Relaxed structures: amorphous SiO2/HfO2 with an oxide layer of 50% Ac and 50% Al

Each slab has the added oxide between SiO2 below and HfO2 above. Learned potentials melted, quenched and relaxed it. DFT then relaxed only its middle, for up to 12 steps.

A slab (Ac4Al4Hf24O108Si24), relaxed in r2SCAN:
164
Lattice="10.5 0 0 0 10.5 0 0 0 29" pbc="T T F"
O 4.816 9.271 5.224
O 5.303 1.534 5.351
O 2.946 6.941 5.447
O 7.318 10.379 5.436
O 1.127 8.597 5.538
O 5.71 4.229 5.652
Si 5.718 0.02 5.798
O 1.994 0.681 5.868
O 5.503 6.865 5.932
Si 4.252 7.87 5.94
O 0.053 6.23 6.015
Si 1.434 7.113 6.133
O 9.991 10.393 6.141
Si 5.011 2.874 6.233
O 3.381 3.003 6.199
O 7.854 5.862 6.15
O 0.699 2.908 6.308
Si 8.499 0.38 6.447
O 8.59 2.023 6.425
Si 6.28 5.552 6.439
Si 1.025 9.971 6.367
Si 2.096 2.129 6.624
Si 9.253 5.872 6.982
Si 9.8 2.844 7.155
O 5.594 0.103 7.421
O 3.852 8.416 7.407
O 9.397 4.352 7.521
O 5.571 2.79 7.777
O 1.685 7.072 7.753
O 1.512 9.627 7.897
O 8.112 10.235 7.891
O 6.005 5.307 8.04
O 2.183 1.842 8.228
O 9.069 6.907 8.246
Si 2.499 8.381 8.289
O 10.091 1.973 8.492
Si 6.66 10.375 8.603
Si 5.738 3.947 8.916
Si 1.017 2.066 9.325
O 6.331 9.03 9.514
O 6.911 1.08 9.66
O 4.275 3.961 9.745
Si 9.382 7.104 9.794
O 2.911 8.6 9.801
O 1.527 3.475 10.009
O 6.852 3.623 10.007
O 0.876 0.799 10.319
O 8.663 8.475 10.278
O 0.363 7.292 10.456
O 8.76 5.822 10.558
Si 2.954 4.001 10.727
Si 7.221 2.227 10.765
Si 7.168 8.623 10.877
O 4.651 10.311 11.102
O 2.862 5.552 11.241
Si 3.529 9.165 11.16
O 8.626 2.41 11.485
O 6.936 7.222 11.719
Si 0.899 0.12 11.761
O 6.091 1.853 11.954
Si 8.172 6.16 12.041
Si 0.25 7.712 12.043
O 4.005 7.871 11.975
O 7.011 9.812 11.977
O 2.377 9.942 11.996
O 2.931 3.104 12.082
O 10.483 9.331 12.131
Si 5.724 0.271 12.244
Si 3.103 6.59 12.472
O 7.838 4.83 12.822
O 9.423 7.048 12.774
O 1.597 7.223 12.797
O 0.826 1.239 12.895
Al 8.825 3.339 12.999
Al 1.512 2.886 13.162
O 0.002 3.744 13.435
O 5.128 0.204 13.741
O 3.848 6.012 13.759
O 7.897 2.444 14.204
Ac 2.573 0.218 14.524
Ac 5.4 2.961 14.525
O 2.33 2.691 14.706
Al 4.881 6.672 15.133
O 4.128 8.41 15.132
O 7.771 9.888 15.197
O 5.872 5.129 15.297
O 1.156 9.05 15.348
Al 7.989 1.155 15.401
Ac 9.412 8.067 15.696
O 8.808 5.624 15.821
O 6.478 7.531 15.818
Hf 5.781 9.688 15.811
O 6.318 1.262 16.001
Ac 0.44 4.158 16.044
O 0.938 6.508 16.245
O 9.446 1.526 16.318
Hf 2.398 7.768 16.279
O 3.953 0.252 16.419
O 3.816 6.277 16.564
Hf 7.118 5.742 16.766
O 5.937 4.011 17.783
O 2.588 4.116 17.896
O 5.521 9.361 17.904
O 2.438 8.726 18.03
O 9.456 9.736 17.996
O 9.589 3.657 18.051
Hf 9.563 1.369 18.238
Hf 4.285 5.253 18.284
O 8.741 6.706 18.307
Hf 3.787 10.417 18.346
O 6.064 6.518 18.371
O 1.1 1.609 18.634
O 7.688 1.687 18.975
O 4.165 1.696 19.103
Hf 6.208 2.877 19.426
Hf 9.501 5.069 19.407
Hf 9.447 8.375 19.404
Hf 2.333 2.951 19.458
O 0.443 6.767 19.488
O 3.86 6.811 19.48
Hf 5.727 8.076 19.517
Hf 2.112 7.744 19.851
O 4.232 4.078 19.988
O 7.642 4.284 19.997
O 7.56 8.799 20
O 4.081 9.284 20.038
O 0.742 4.141 20.056
O 0.7 9.252 20.07
O 2.393 0.521 21.62
O 5.889 0.517 21.622
O 9.394 0.516 21.626
O 2.395 5.771 21.628
O 5.891 5.767 21.631
O 9.39 5.766 21.63
O 2.388 3.244 21.823
O 5.889 3.243 21.822
O 9.394 3.24 21.821
O 2.389 8.495 21.826
O 5.892 8.49 21.821
O 9.39 8.491 21.817
Hf 0.641 4.355 22.115
Hf 4.14 4.357 22.116
Hf 7.643 4.356 22.113
Hf 0.639 9.607 22.107
Hf 4.142 9.605 22.108
Hf 7.64 9.606 22.107
Hf 2.39 1.768 23.207
Hf 5.889 1.769 23.206
Hf 9.391 1.77 23.208
Hf 2.39 7.021 23.212
Hf 5.892 7.019 23.212
Hf 9.391 7.023 23.21
O 0.648 0.474 23.58
O 4.142 0.474 23.58
O 7.634 0.478 23.578
O 0.639 2.915 23.64
O 4.136 2.915 23.636
O 7.642 2.917 23.633
O 0.647 5.727 23.584
O 4.141 5.724 23.59
O 7.643 5.726 23.586
O 0.636 8.168 23.634
O 4.142 8.164 23.634
O 7.642 8.168 23.634

A slab (Ac4Al4Hf24O108Si24), relaxed in r2SCAN:
164
Lattice="10.5 0 0 0 10.5 0 0 0 29" pbc="T T F"
O 3.835 1.949 5.173
O 5.42 7.312 5.171
O 7.179 9.641 5.333
O 4.566 9.791 5.255
O 4.214 4.76 5.42
O 2.009 0.063 5.606
O 2.869 7.014 5.71
O 0.617 8.298 5.663
Si 5.799 8.831 5.738
O 9.753 10.49 5.665
Si 3.579 0.453 5.816
O 0.619 5.64 5.799
Si 4.319 6.324 5.915
O 7.817 1.751 6.022
Si 3.627 3.347 6.019
Si 8.202 0.136 6.145
O 2.006 3.444 6.196
Si 0.658 9.84 6.161
O 9.778 3.491 6.307
Si 1.352 7.005 6.259
Si 0.667 4.243 6.629
Si 8.435 2.931 7.007
O 5.976 8.555 7.331
O 3.978 0.544 7.394
O 4.425 3.103 7.414
O 7.401 4.099 7.53
O 4.625 6.351 7.518
O 8.092 10.269 7.739
O 0.725 9.852 7.77
O 1.272 7.04 7.892
O 0.771 4.534 8.227
Si 4.677 1.736 8.253
Si 5.634 7.336 8.344
O 8.822 2.155 8.374
O 6.238 1.427 8.577
Si 7.788 0.97 8.788
O 6.863 6.361 8.793
Si 7.181 4.784 8.988
Si 1.294 5.853 8.989
Si 1.164 9.767 9.317
O 3.768 1.891 9.581
O 5.029 8.031 9.633
O 2.516 8.903 9.61
O 2.74 5.77 9.703
O 8.585 4.743 9.791
O 6.096 3.99 9.87
O 1.394 0.711 9.965
O 10.407 8.961 9.998
O 0.255 6.157 10.177
O 7.997 0.659 10.369
Si 3.826 8.652 10.509
Si 2.464 1.816 10.586
O 1.611 3.188 10.72
Si 9.409 5.562 10.873
O 8.734 7.035 11.236
Si 3.165 5.846 11.268
Si 9.773 8.28 11.286
O 4.389 9.825 11.401
Si 5.729 3.979 11.484
O 4.332 4.823 11.588
O 3.601 7.4 11.586
Si 7.934 0.445 11.989
O 3.056 1.435 12.009
O 5.611 2.484 12.086
Al 1.106 3.994 12.144
O 9.887 4.615 12.114
O 8.977 9.551 12.114
O 6.82 4.878 12.298
O 1.967 5.557 12.3
Al 4.71 0.929 12.381
O 0.327 8.022 12.52
O 6.496 10.475 12.524
O 8.634 1.461 13.019
Ac 5.356 8.456 13.401
Al 10.192 9.346 13.465
O 1.559 3.338 13.658
Ac 8.088 3.867 13.978
O 0.873 10.467 13.966
O 4.279 0.242 14.058
O 3.221 8.358 14.392
Ac 1.352 6.69 14.541
O 9.201 8.888 14.834
O 9.278 6.234 14.857
Hf 2.591 10.176 14.986
O 6.882 7.636 15.126
Si 1.165 3.239 15.181
O 10.045 3.166 15.229
Si 8.472 7.504 15.444
Ac 9.518 0.84 15.644
O 1.657 1.801 15.89
O 1.688 4.634 15.909
O 7.469 2.105 15.99
O 1.325 8.752 15.96
O 8.525 7.529 17.137
O 2.878 10.387 17.42
O 2.946 6.829 17.574
O 5.613 10.282 17.602
O 8.105 10.327 17.591
Hf 6.772 1.546 17.709
O 0.472 6.761 17.694
O 0.301 0.032 17.753
O 0.412 3.331 17.845
O 2.982 3.308 17.767
O 5.945 3.544 17.846
O 5.939 6.717 17.881
Hf 1.651 8.557 17.872
Hf 1.725 1.638 18.028
Hf 1.753 5.062 17.965
Hf 6.894 8.63 17.987
Al 6.617 5.119 18.339
O 8.333 5.094 18.754
O 8.356 1.874 18.953
Hf 9.535 6.904 19.052
Hf 4.235 10.342 19.143
Hf 4.328 3.332 19.232
Hf 4.248 6.869 19.179
Hf 9.448 10.394 19.197
Hf 9.588 3.43 19.271
O 3.115 8.63 19.36
O 8.283 8.559 19.44
O 3.103 1.518 19.49
O 3.142 5.131 19.467
O 0.298 8.633 19.546
O 5.604 1.584 19.592
O 5.61 8.638 19.636
O 0.312 1.618 19.718
O 0.304 5.171 19.674
O 5.604 5.113 19.767
O 4.419 3.383 21.33
O 9.674 3.367 21.331
O 4.423 6.873 21.33
O 9.678 6.87 21.333
O 4.421 10.37 21.323
O 9.671 10.376 21.326
O 1.698 3.377 21.53
O 6.948 3.376 21.525
O 1.701 6.874 21.526
O 6.953 6.871 21.52
O 1.698 10.375 21.518
O 6.945 10.372 21.529
Hf 0.583 1.624 21.812
Hf 5.835 1.625 21.812
Hf 0.585 5.125 21.817
Hf 5.832 5.125 21.815
Hf 0.585 8.625 21.81
Hf 5.834 8.62 21.811
Hf 3.169 3.376 22.916
Hf 8.419 3.372 22.913
Hf 3.17 6.875 22.916
Hf 8.418 6.87 22.913
Hf 3.169 10.374 22.906
Hf 8.421 10.371 22.911
O 2.022 1.623 23.337
O 4.461 1.626 23.278
O 7.272 1.625 23.339
O 9.712 1.62 23.285
O 2.021 5.128 23.347
O 4.463 5.127 23.29
O 7.271 5.125 23.341
O 9.712 5.12 23.287
O 2.022 8.628 23.337
O 4.463 8.625 23.282
O 7.272 8.617 23.339
O 9.712 8.627 23.279

A slab (Ac4Al4Hf24O108Si24), relaxed in r2SCAN:
164
Lattice="10.5 0 0 0 10.5 0 0 0 29" pbc="T T F"
O 3.696 0.195 5.181
O 1.957 2.213 5.218
O 0.95 10.071 5.268
O 6.264 9.827 5.381
Si 2.177 0.62 5.641
O 6.562 4.452 5.649
O 9.173 5.46 5.645
O 7.103 7.134 5.554
O 8.821 9.131 5.564
O 1.336 4.87 5.735
O 0.394 7.495 5.896
Si 5.102 0.3 6.037
O 3.919 3.954 5.993
Si 7.304 8.705 6.009
Si 2.313 3.588 6.085
Si 7.601 5.665 6.091
Si 10.387 9.056 6.052
O 5.554 1.892 6.157
Si 0.138 5.901 6.245
Si 5.445 3.518 6.451
O 2.238 0.575 7.249
O 4.855 10.169 7.521
O 2.057 3.175 7.632
O 6.982 8.707 7.622
O 10.259 9.547 7.594
O 7.612 5.646 7.714
O 0.058 5.784 7.86
O 5.776 3.847 8.041
Si 1.889 1.726 8.317
O 4.657 7.613 8.427
Si 5.565 8.991 8.387
O 0.335 1.472 8.713
Si 6.919 4.729 8.845
Si 10.296 10.442 8.923
O 2.156 6.747 9.021
O 8.071 3.506 9.123
O 8.794 0.521 9.296
Si 0.816 5.847 9.304
O 6.571 1.522 9.573
Si 3.616 7.08 9.632
Si 8.108 1.984 9.74
O 2.459 2.018 9.797
O 5.764 9.488 9.888
O 1.34 4.458 9.992
O 0.578 9.743 10.142
O 6.62 5.53 10.172
O 10.255 6.502 10.339
O 4.121 5.728 10.393
Si 5.945 0.435 10.572
Si 1.804 3.141 10.801
O 3.401 8.176 10.815
O 4.5 1.127 10.927
Si 5.426 5.252 11.238
O 8.591 2.22 11.277
O 5.48 3.637 11.526
O 0.591 2.648 11.717
Si 9.746 6.917 11.831
Si 0.594 9.681 11.769
O 6.789 0.295 11.924
Si 4.415 2.443 11.867
O 3.014 3.261 11.891
O 8.184 7.168 12.03
O 0.074 8.255 12.231
Si 9.782 1.925 12.31
Si 3.331 8.687 12.344
O 10.209 0.348 12.45
O 2.103 9.79 12.406
O 5.651 5.983 12.631
O 4.712 9.362 12.845
O 10.243 5.793 12.921
Al 5.734 0.218 13.274
O 4.866 1.839 13.303
Al 7.07 6.8 13.329
O 3.202 7.585 13.546
O 9.344 2.449 13.768
O 7.855 5.295 14.09
Si 9.423 5.772 14.358
O 6.379 7.931 14.465
Ac 6.591 3.226 14.63
Al 4.635 8.194 14.607
O 6.575 0.528 14.802
O 9.226 7.225 14.953
O 10.302 4.712 15.243
O 3.992 9.818 15.235
Al 9.906 2.982 15.356
Ac 2.284 5.958 15.481
Ac 1.586 10.158 15.726
O 4.245 7.201 16.013
O 0.783 2.188 16.066
O 4.812 2.354 16.136
O 1.26 7.864 16.068
O 8.368 2.892 16.227
Hf 5.284 0.408 16.251
Ac 8.041 8.072 16.861
O 5.818 9.322 17.434
O 10.291 9.572 17.513
O 2.853 1.169 17.776
O 2.835 3.812 17.774
O 2.766 9.099 17.84
O 6.276 1.251 17.942
O 6.227 3.839 17.906
O 2.644 6.498 17.915
O 6.216 6.662 17.892
O 9.873 6.715 17.886
Hf 4.462 7.763 18.04
Hf 1.213 2.483 18.083
O 9.772 1.706 18.193
Hf 7.903 2.563 18.206
Hf 4.527 2.728 18.239
Hf 1.014 7.93 18.18
O 0.774 4.171 19.134
O 8.071 9.431 19.123
O 8.264 4.17 19.27
Hf 9.797 0.014 19.353
Hf 2.717 5.188 19.428
Hf 6.312 5.351 19.374
Hf 9.72 5.545 19.487
Hf 6.31 10.342 19.459
Hf 2.833 10.399 19.465
O 4.578 9.258 19.641
O 4.488 4.136 19.69
O 0.999 9.335 19.722
O 1.201 1.383 19.832
O 4.495 1.359 19.846
O 4.455 6.602 19.808
O 7.92 1.35 19.922
O 1.054 6.62 19.925
O 7.979 6.57 19.962
O 2.764 0.197 21.549
O 6.269 0.197 21.55
O 2.772 5.448 21.55
O 6.274 5.447 21.546
O 9.769 5.446 21.548
O 9.768 0.197 21.551
O 2.773 2.724 21.75
O 6.275 2.726 21.747
O 9.772 2.725 21.748
O 2.772 7.976 21.744
O 6.27 7.975 21.741
O 9.772 7.974 21.744
Hf 1.021 1.613 22.035
Hf 4.524 1.615 22.034
Hf 8.022 1.612 22.036
Hf 1.022 6.864 22.031
Hf 4.521 6.863 22.029
Hf 8.021 6.863 22.029
Hf 2.773 4.199 23.136
Hf 6.275 4.202 23.134
Hf 9.772 4.199 23.136
Hf 6.27 9.447 23.133
Hf 9.77 9.449 23.134
Hf 2.77 9.45 23.134
O 1.019 0.244 23.508
O 4.518 0.245 23.506
O 8.02 0.245 23.511
O 1.023 5.494 23.504
O 4.524 5.495 23.503
O 8.021 5.498 23.507
O 1.021 3.052 23.564
O 4.525 3.055 23.56
O 8.023 3.056 23.561
O 1.021 8.304 23.556
O 4.521 8.303 23.557
O 8.019 8.304 23.553

A slab (Ac4Al4Hf24O108Si24), relaxed in r2SCAN:
164
Lattice="10.5 0 0 0 10.5 0 0 0 29" pbc="T T F"
O 8.274 3.358 5.071
O 6.327 1.685 5.152
O 5.627 4.313 5.386
O 10.084 5.055 5.48
O 4.597 10.316 5.512
O 1.891 0.118 5.611
Si 6.782 3.162 5.643
O 0.167 2.249 5.786
Si 9.652 3.538 5.927
O 1.067 7.062 5.933
O 9.786 10.264 5.912
O 9.02 7.674 5.953
O 7.184 9.766 6.015
Si 5.993 0.391 6.08
O 3.303 5.57 6.228
O 3.271 8.268 6.152
Si 3.222 9.884 6.233
Si 0.534 0.724 6.315
Si 10.114 6.482 6.291
Si 8.67 9.215 6.443
Si 2.508 6.942 6.645
Si 4.653 4.762 6.652
O 6.888 3.154 7.271
O 4.352 3.371 7.489
O 9.363 3.619 7.51
O 5.704 0.952 7.604
O 5.41 5.811 7.618
O 3.261 10.345 7.785
O 0.81 0.624 7.944
O 9.987 6.098 7.883
Si 5.638 2.513 8.077
O 8.748 9.251 8.065
O 2.224 7.022 8.237
Si 9.175 4.836 8.549
O 6.569 7.898 8.562
Si 2.168 0.381 8.834
O 7.698 5.417 8.813
Si 6.348 6.304 8.818
O 2.573 4.419 9.162
Si 7.649 8.948 9.222
O 2.823 1.789 9.353
Si 2.317 5.993 9.499
O 5.783 2.665 9.623
O 6.805 10.225 9.771
O 9.534 4.48 10.094
O 1.867 9.868 10.057
Si 2.618 3.142 10.195
O 5.971 6.263 10.433
O 1.078 5.909 10.492
O 3.46 6.609 10.465
O 8.411 8.246 10.469
O 4.234 10.212 10.917
O 1.354 2.889 11.148
Si 5.846 10.326 11.098
O 3.782 3.555 11.335
Si 10.334 5.289 11.298
Ac 6.57 3.609 11.508
Si 2.732 9.844 11.456
Si 6.055 7.253 11.78
O 6.137 8.851 11.78
O 9.863 6.698 11.906
O 6.262 1.062 12.033
Si 8.707 7.763 12.001
Si 3.283 6.878 12.056
O 2.637 8.356 12.187
O 2.147 0.436 12.445
O 7.425 6.788 12.491
Al 1.442 1.982 12.641
O 10.227 4.343 12.563
O 4.786 6.892 12.688
O 2.704 5.539 12.817
Si 3.513 4.097 12.887
O 9.032 8.909 13.033
O 5.005 4.147 13.474
O 0 1.873 13.625
O 7.723 3.257 13.591
O 2.624 2.969 13.708
Al 9.461 3.333 13.7
Ac 6.342 1.052 14.562
Al 9.157 9.231 14.73
O 4.103 0.733 14.883
O 8.584 0.367 15.019
Al 3.22 2.115 15.316
O 9.812 3.621 15.38
O 0.274 9.663 15.43
Hf 10.352 1.133 15.592
Ac 6.429 4.649 15.588
O 8.119 8.18 15.634
O 0.625 5.841 16.129
O 4.461 3.09 16.176
O 1.709 1.945 16.257
O 7.368 2.514 16.332
Si 9.911 4.873 16.395
O 8.504 5.687 16.536
Ac 1.292 7.878 17.021
O 9.864 1.616 17.483
Hf 7.94 7.633 17.476
O 6.127 6.551 17.649
O 3.264 6.573 17.836
O 10.026 4.088 17.887
O 3.168 9.216 17.929
O 9.643 8.687 18.005
O 6.448 9.055 17.977
O 2.74 3.949 18.092
O 6.367 4.02 18.05
Hf 7.972 2.495 18.194
Hf 4.571 2.861 18.197
Hf 1.222 2.508 18.275
Hf 4.688 7.859 18.399
O 6.048 1.489 18.629
O 3.178 1.515 18.712
O 1.014 6.281 19.3
O 8.26 6.321 19.253
O 0.915 0.861 19.387
O 8.332 0.884 19.397
Hf 6.44 5.331 19.535
Hf 2.853 5.38 19.453
Hf 9.853 9.995 19.52
Hf 9.917 5.187 19.636
Hf 2.713 10.259 19.553
Hf 6.583 10.282 19.569
O 4.734 6.525 19.912
O 1.015 3.717 20.025
O 8.136 3.795 19.961
O 4.633 3.935 19.97
O 1.15 8.99 20.026
O 4.669 9.319 20.003
O 8.101 9 20.116
O 2.882 4.985 21.674
O 6.383 4.989 21.675
O 9.875 4.989 21.676
O 2.882 10.233 21.669
O 6.383 10.237 21.67
O 9.873 10.238 21.67
O 2.885 2.458 21.864
O 6.387 2.461 21.87
O 9.885 2.462 21.868
O 2.884 7.707 21.866
O 6.385 7.71 21.87
O 9.883 7.71 21.868
Hf 1.135 3.573 22.156
Hf 4.635 3.574 22.156
Hf 8.135 3.578 22.159
Hf 1.135 8.822 22.152
Hf 4.636 8.823 22.153
Hf 8.134 8.827 22.156
Hf 2.885 0.986 23.252
Hf 6.386 0.988 23.256
Hf 9.884 0.988 23.254
Hf 2.885 6.237 23.256
Hf 6.386 6.238 23.26
Hf 9.883 6.239 23.259
O 1.133 4.943 23.627
O 4.635 4.943 23.629
O 8.132 4.945 23.637
O 1.132 10.193 23.622
O 4.634 10.192 23.624
O 8.133 10.194 23.632
O 1.136 2.134 23.681
O 4.634 2.133 23.682
O 8.136 2.135 23.682
O 1.135 7.385 23.682
O 4.634 7.385 23.683
O 8.136 7.386 23.684

A slab (Ac4Al4Hf24O108Si24), relaxed in r2SCAN:
164
Lattice="10.5 0 0 0 10.5 0 0 0 30" pbc="T T F"
O 10.432 10.447 5.463
O 2.629 0.649 5.564
O 0.204 5.222 5.561
O 7.85 9.579 5.586
O 0.784 2.546 5.742
O 2.8 4.302 5.681
O 5.471 4.987 5.793
O 8.093 5.905 5.752
O 6.049 7.687 5.946
O 9.876 7.841 5.915
Si 1.084 0.961 6.045
O 5.212 10.276 5.96
Si 1.238 4.073 6.142
Si 9.383 9.387 6.156
O 4.524 2.376 6.276
Si 6.55 6.152 6.259
Si 9.622 6.257 6.262
Si 6.425 9.243 6.344
Si 4.026 0.804 6.433
Si 4.257 4.004 6.376
O 1.032 0.646 7.632
O 1.184 4.244 7.754
O 9.28 9.691 7.761
O 4.113 4.438 7.933
O 6.723 6.075 7.854
O 9.85 6.064 7.88
O 6.734 9.429 7.946
O 3.598 0.367 7.966
Si 8.024 10.09 8.71
Si 2.177 0.593 8.755
O 7.815 1.216 8.8
Si 0.467 5.274 8.774
O 5.628 2.714 9.08
Si 6.373 6.41 9.344
Si 4.726 3.998 9.375
O 1.582 6.214 9.522
O 2.05 1.96 9.631
O 5.293 7.574 9.699
Si 6.772 1.859 9.896
O 10.162 4.489 9.946
O 1.911 9.929 9.864
O 5.699 5.109 10.013
O 7.78 6.77 10.046
O 8.222 9.489 10.185
O 6.099 0.467 10.485
O 3.611 3.757 10.531
Si 2.839 2.402 10.988
O 7.412 2.697 11.073
Si 1.891 6.637 11.07
O 3.856 1.195 11.278
Si 4.873 7.566 11.274
O 1.227 8.044 11.429
Si 1.308 9.644 11.351
Si 10.092 4.724 11.527
O 3.479 6.711 11.458
O 10.275 10.202 11.544
Si 5.012 0.172 11.621
Si 7.811 6.822 11.655
O 4.604 9.102 11.691
Si 8.804 9.568 11.671
O 8.72 5.516 12.041
O 0.956 5.6 11.962
O 6.21 6.958 12.094
O 8.682 8.054 12.238
O 2.024 2.597 12.352
O 10.133 3.498 12.533
O 2.003 10.29 12.637
O 8.061 10.484 12.798
O 5.575 0.551 13.109
Ac 8.032 2.835 13.379
Hf 1.346 1.314 13.758
Si 6.857 10.406 13.932
O 6.614 8.961 14.538
Ac 0.277 5.135 14.585
O 10.151 1.86 14.826
O 8.433 4.644 14.763
O 7.137 1.063 15.019
O 1.581 7.266 14.98
O 2.716 1.602 15.095
O 0.893 10.179 15.316
O 9.532 6.969 15.614
O 4.665 7.285 15.648
O 2.384 4.405 15.679
Al 5.423 8.835 15.818
O 4.433 10.252 15.88
Ac 5.117 2.163 16.012
Al 2.992 7.274 15.966
Hf 0.244 8.328 16.18
Al 10.041 0.759 16.257
Ac 7.463 6.09 16.409
Hf 2.562 0.162 16.538
O 9.17 9.665 16.537
O 6.72 3.718 16.795
O 2.465 8.693 17.024
Si 2.588 4.729 17.207
O 2.608 6.317 17.413
O 6.281 8.74 17.355
O 0.872 0.864 17.578
O 8.918 1.356 17.616
O 3.946 4.017 17.845
O 9.134 4.73 17.932
O 3.521 1.327 17.956
O 6.316 1.07 18.098
O 0.329 7.766 18.116
Hf 7.819 10.011 18.086
Hf 7.985 3.081 18.188
O 1.551 4.01 18.255
Al 2.869 2.744 18.836
O 6.412 5.98 18.76
O 8.041 8.046 18.877
Hf 2.511 7.864 19.029
Hf 5.79 7.885 19.267
O 4.162 9.333 19.259
Hf 0.074 1.088 19.437
Hf 5.216 4.579 19.524
O 4.133 6.672 19.48
Hf 4.99 0.731 19.564
Hf 10.371 4.759 19.56
O 9.607 2.831 19.678
O 6.754 3.369 19.651
O 9.256 10.064 19.658
Hf 9.825 8.011 19.785
O 1.393 6.315 19.948
O 1.687 2.209 19.997
O 4.228 2.662 20.005
O 1.447 9.422 19.951
O 6.58 9.854 19.955
O 9.197 6.158 20.426
O 5.805 7.804 21.388
O 5.567 4.862 21.501
O 0.393 0.789 21.613
O 0.525 4.356 21.561
O 5.76 0.958 21.721
O 3.026 4.461 21.723
O 0.41 7.94 21.677
O 2.948 7.923 21.663
O 2.966 0.805 21.809
Hf 2.126 2.669 21.95
O 8.221 4.162 22.013
Hf 1.919 6.124 21.969
Hf 1.837 9.62 22.033
Hf 6.952 9.618 21.956
Hf 7.162 5.988 22.14
O 8.197 8.014 22.184
O 8.271 0.529 22.608
Hf 7.073 2.467 23.099
Hf 4.436 7.896 23.078
Hf 9.8 4.347 23.197
Hf 4.555 4.597 23.232
Hf 9.858 7.689 23.234
Hf 4.487 0.71 23.33
Hf 10.033 1.01 23.329
O 3.712 2.674 23.401
O 0.796 2.673 23.476
O 0.605 6.099 23.538
O 5.784 6.426 23.514
O 5.731 9.433 23.526
O 3.292 6.214 23.567
O 3.181 9.556 23.639
O 8.665 6.039 23.657
O 0.204 9.584 23.682
O 8.883 2.619 24.038
O 6.244 3.953 24.018
O 6.013 1.4 24.338

A slab (Ac4Al4Hf24O108Si24), relaxed in r2SCAN:
164
Lattice="10.5 0 0 0 10.5 0 0 0 29" pbc="T T F"
O 8.019 7.15 5.041
O 6.321 9.27 5.146
O 5.318 6.712 5.293
O 4.869 4.063 5.434
O 8.17 0.663 5.496
Si 6.573 7.713 5.619
O 5.598 1.404 5.668
O 0.346 6.641 5.688
O 3.066 2.214 5.846
Si 6.651 0.181 5.933
O 2.818 5.676 5.939
Si 4.449 5.534 6.033
O 0.367 1.914 6.084
Si 9.285 6.987 6.079
Si 4.62 2.615 6.166
O 8.524 3.012 6.265
Si 9.27 1.555 6.361
O 1.88 10.378 6.411
Si 1.857 1.486 6.643
Si 1.638 6.504 6.69
O 9.398 8.479 6.732
O 8.886 5.684 6.962
O 2.342 7.92 7.01
O 6.735 7.722 7.239
Si 8.494 4.187 7.378
O 6.513 10.289 7.531
O 4.791 5.529 7.629
Si 1.972 9.331 7.645
O 9.37 0.597 7.684
O 4.869 2.918 7.767
Si 9.541 9.507 7.988
O 7.057 4.287 8.078
O 2.27 1.735 8.231
O 1.124 5.967 8.156
Si 6.81 8.898 8.349
O 9.59 3.572 8.406
Si 5.484 4.293 8.423
O 0.569 9.319 8.481
O 3.149 9.835 8.637
O 8.346 9.015 8.944
Si 2.802 0.78 9.42
Si 1.509 5.559 9.671
O 5.959 8.979 9.669
O 2.56 4.308 9.751
Si 9.843 3.683 10.047
O 5.129 4.141 9.988
O 3.839 1.82 10.188
O 0.102 5.084 10.34
O 2.047 6.897 10.386
O 9.465 0.343 10.452
O 1.71 0.404 10.537
Si 3.728 3.456 10.527
Ac 7.135 0.361 10.665
O 0.318 2.563 10.708
O 8.422 3.587 10.829
Si 0.278 0.965 11.049
Si 2.101 7.531 11.88
O 3.375 8.584 11.911
O 3.551 3.652 12.115
Si 7.695 3.394 12.293
O 0.749 8.274 12.293
O 6.984 1.99 12.39
O 6.635 4.631 12.432
O 8.422 9.231 12.564
O 5.845 9.642 12.628
O 0.282 0.578 12.667
O 2.448 6.314 12.877
O 6.627 7.242 12.965
Si 4.233 9.37 13.001
Al 10.155 9.404 12.983
Al 3.225 4.846 13.309
Si 7.075 8.751 13.304
O 3.692 0.278 13.515
O 8.872 3.507 13.462
Si 6.381 5.751 13.545
O 4.746 5.658 14.084
O 4.447 8.496 14.376
Ac 1.811 1.419 14.544
O 2.225 4.209 14.631
O 7.335 5.558 14.772
O 10.26 9.3 14.769
O 7.218 9.157 14.895
Si 9.108 3.482 15.042
Al 4.112 7.005 15.152
O 9.975 2.143 15.603
O 3.938 2.204 15.617
O 9.917 4.765 15.623
O 2.392 7.019 15.609
Ac 5.059 0.096 15.826
O 7.82 3.116 16.044
Hf 1.296 5.327 15.991
O 2.656 10.084 16.042
Hf 8.88 9.159 16.149
O 4.936 7.05 16.718
Al 8.778 1.919 16.948
Hf 1.773 8.581 16.885
Ac 7.078 5.396 17.023
O 8.513 7.426 16.968
O 8.273 0.261 17.267
Hf 3.667 2.918 17.386
O 2.229 4.49 17.49
O 10.467 9.087 17.573
O 0.874 6.559 17.72
O 2.003 1.805 17.826
O 5.029 4.325 17.83
O 5.006 1.461 18.01
O 2.866 8.412 18.44
O 8.954 2.326 18.62
Hf 4.629 7.513 18.62
Hf 9.685 7.316 18.672
O 5.538 9.252 18.658
O 8.837 5.415 18.772
Hf 1.738 5.311 19.437
O 6.068 6.319 19.425
Hf 8.831 0.213 19.534
O 8.703 8.804 19.521
Hf 5.242 0.39 19.632
Hf 1.75 2.039 19.703
O 3.21 3.605 19.708
O 0.51 3.723 19.823
Hf 5.132 4.562 19.825
Hf 8.875 3.882 19.933
O 6.906 3.712 20.025
O 3.531 6.219 20.03
O 7.084 0.915 20.208
O 0.061 0.984 20.223
O 0.256 6.498 20.241
O 3.458 1.013 20.266
O 1.79 5.051 21.863
O 5.286 5.052 21.865
O 8.795 5.054 21.865
O 1.786 10.302 21.858
O 5.296 10.303 21.859
O 8.79 10.304 21.858
O 1.794 2.33 22.046
O 5.289 2.331 22.051
O 8.792 2.33 22.051
O 1.791 7.576 22.055
O 5.291 7.578 22.053
O 8.789 7.579 22.054
Hf 0.042 1.211 22.338
Hf 3.541 1.212 22.337
Hf 7.04 1.213 22.339
Hf 0.04 6.46 22.348
Hf 3.54 6.459 22.348
Hf 7.039 6.463 22.345
Hf 1.793 3.795 23.444
Hf 5.29 3.795 23.446
Hf 8.793 3.795 23.444
Hf 1.79 9.046 23.442
Hf 5.292 9.047 23.442
Hf 8.79 9.05 23.443
O 0.045 5.088 23.822
O 3.536 5.086 23.822
O 7.041 5.089 23.816
O 0.04 10.34 23.813
O 3.538 10.336 23.805
O 7.042 10.342 23.814
O 0.044 2.646 23.864
O 3.54 2.642 23.871
O 7.04 2.649 23.867
O 0.039 7.898 23.871
O 3.543 7.896 23.874
O 7.039 7.899 23.871
